Relaxed structures: P-6m2 ZrTe(10-11) on P63mc GaN(11-20)

3 cells of ZrTe(10-11) on 2 of GaN(11-20), with [1-10-1] along [1-101]; the film is strained by +2.1% and −2.9% in the plane and +0.7% along its normal. The learned potential PET-MAD placed the film on the substrate, for up to three pairs of terminations. DFT then relaxed up to 6 Å on each side of the interface, with the rest of the substrate held and the rest of the film rigid, and the same atoms of each slab alone.

The interface (48 Ga, 48 N, 15 Te and 15 Zr atoms), relaxed in r2SCAN+rVV10:
126
Lattice="5.1828 5.512 0 -5.1828 5.512 0 0 0 44.8" pbc="T T F"
N 0.658 4.575 7.277
N -1.933 6.446 7.277
N 3.25 6.446 7.277
N 0.658 10.087 7.277
Ga -0.126 0.725 7.505
Ga -2.718 4.783 7.503
Ga 2.465 4.783 7.503
Ga -0.126 6.237 7.505
Ga -0.001 3.653 8.825
Ga -2.591 7.369 8.825
Ga 2.592 7.369 8.825
Ga -0.002 9.165 8.825
N 0.642 1.835 8.864
N -1.95 3.675 8.864
N 3.233 3.675 8.864
N 0.642 7.347 8.864
Ga -0.005 0.911 10.481
Ga -2.597 4.6 10.481
N 0.632 4.583 10.453
Ga 2.586 4.6 10.481
N -1.96 6.439 10.453
Ga -0.005 6.424 10.481
N 3.223 6.439 10.453
N 0.632 10.095 10.453
N 0.639 1.837 12.048
N -1.953 3.675 12.048
Ga 0 3.675 12.048
N 3.23 3.675 12.048
Ga -2.592 7.349 12.048
N 0.639 7.349 12.048
Ga 2.591 7.349 12.048
Ga 0 9.187 12.048
Ga 0 0.919 13.639
Ga -2.592 4.593 13.639
N 0.639 4.593 13.639
Ga 2.591 4.593 13.639
N -1.953 6.431 13.639
Ga 0 6.431 13.639
N 3.23 6.431 13.639
N 0.639 10.105 13.639
N 0.639 1.837 15.23
N -1.953 3.675 15.23
Ga 0 3.675 15.23
N 3.23 3.675 15.23
Ga -2.592 7.349 15.23
N 0.639 7.349 15.23
Ga 2.591 7.349 15.23
Ga 0 9.187 15.23
Ga 0 0.919 16.821
Ga -2.592 4.593 16.821
N 0.639 4.593 16.821
Ga 2.591 4.593 16.821
N -1.953 6.431 16.821
Ga 0 6.431 16.821
N 3.23 6.431 16.821
N 0.639 10.105 16.821
N 0.639 1.837 18.413
N -1.953 3.675 18.413
Ga 0 3.675 18.413
N 3.23 3.675 18.413
Ga -2.592 7.349 18.413
N 0.639 7.349 18.413
Ga 2.591 7.349 18.413
Ga 0 9.187 18.413
Ga 0.004 0.909 19.998
Ga -2.599 4.6 20
N 0.638 4.601 19.994
Ga 2.586 4.594 19.979
N -1.94 6.426 19.997
Ga 0.01 6.435 20.035
N 3.232 6.433 19.986
N 0.634 10.094 20.006
N 3.233 3.659 21.537
Ga 2.586 7.395 21.535
N 0.67 1.855 21.563
N -1.975 3.71 21.599
Ga -0.03 3.68 21.576
Ga -2.561 7.342 21.575
Ga -0.004 9.181 21.618
N 0.639 7.333 21.686
Ga 2.518 4.63 23.05
N 3.296 6.408 23.04
Ga 0.062 0.94 23.136
N 0.579 4.536 23.167
N -1.909 6.448 23.235
N 0.638 10.133 23.16
Ga -2.605 4.578 23.272
Ga 0.029 6.372 23.343
Ga 2.582 7.293 24.515
Ga -2.521 7.647 24.592
N 3.134 3.952 24.671
N 0.753 1.735 24.797
N -2.049 3.515 24.78
Ga -0.06 3.619 24.905
Ga -0.164 9.719 24.92
N 0.863 6.833 25.167
Zr 1.204 5.268 26.652
Zr -4.029 6.687 26.805
Zr 1.3 8.627 26.851
Te -1.64 5.059 27.315
Te 3.585 6.771 27.347
Te -1.696 8.521 27.394
Zr -0.977 3.142 29.433
Zr 4.218 4.916 29.444
Zr -0.976 6.78 29.483
Te 1.299 4.954 29.763
Te -3.919 6.788 29.834
Te 1.295 8.622 29.802
Zr 2.01 3.109 31.949
Zr -3.173 4.947 31.949
Zr 2.01 6.784 31.949
Te -0.927 3.111 32.351
Te 4.256 4.948 32.351
Te -0.927 6.786 32.351
Zr -0.204 1.273 34.545
Zr -0.204 4.948 34.545
Zr -0.204 8.623 34.545
Te 2.061 3.111 34.843
Te -3.122 4.949 34.843
Te 2.061 6.786 34.843
Zr -2.129 3.111 36.798
Zr 3.054 4.948 36.798
Zr -2.129 6.785 36.798
Te -0.012 1.275 37.527
Te -0.012 4.95 37.527
Te -0.012 8.625 37.527

The strained slab of P-6m2 ZrTe(10-11) alone (15 Te and 15 Zr atoms), relaxed in r2SCAN+rVV10:
30
Lattice="5.1828 5.512 0 -5.1828 5.512 0 0 0 24" pbc="T T F"
Te -2.054 4.932 6.712
Te 3.129 6.769 6.712
Te -2.054 8.607 6.712
Zr 0.841 1.258 6.941
Zr 0.841 4.933 6.941
Zr 0.841 8.606 6.941
Zr -1.06 3.095 8.975
Zr 4.123 4.933 8.975
Zr -1.06 6.77 8.975
Te 1.227 4.932 9.646
Te -3.956 6.77 9.646
Te 1.227 8.607 9.646
Zr 2.002 3.095 11.685
Zr -3.18 4.932 11.685
Zr 2.002 6.769 11.685
Te -0.934 3.096 12.087
Te 4.248 4.934 12.087
Te -0.934 6.771 12.087
Zr -0.211 1.258 14.282
Zr -0.211 4.933 14.282
Zr -0.211 8.608 14.282
Te 2.053 3.097 14.579
Te -3.129 4.934 14.579
Te 2.053 6.771 14.579
Zr -2.136 3.096 16.534
Zr 3.047 4.933 16.534
Zr -2.136 6.771 16.534
Te -0.02 1.261 17.264
Te -0.02 4.935 17.264
Te -0.02 8.61 17.264
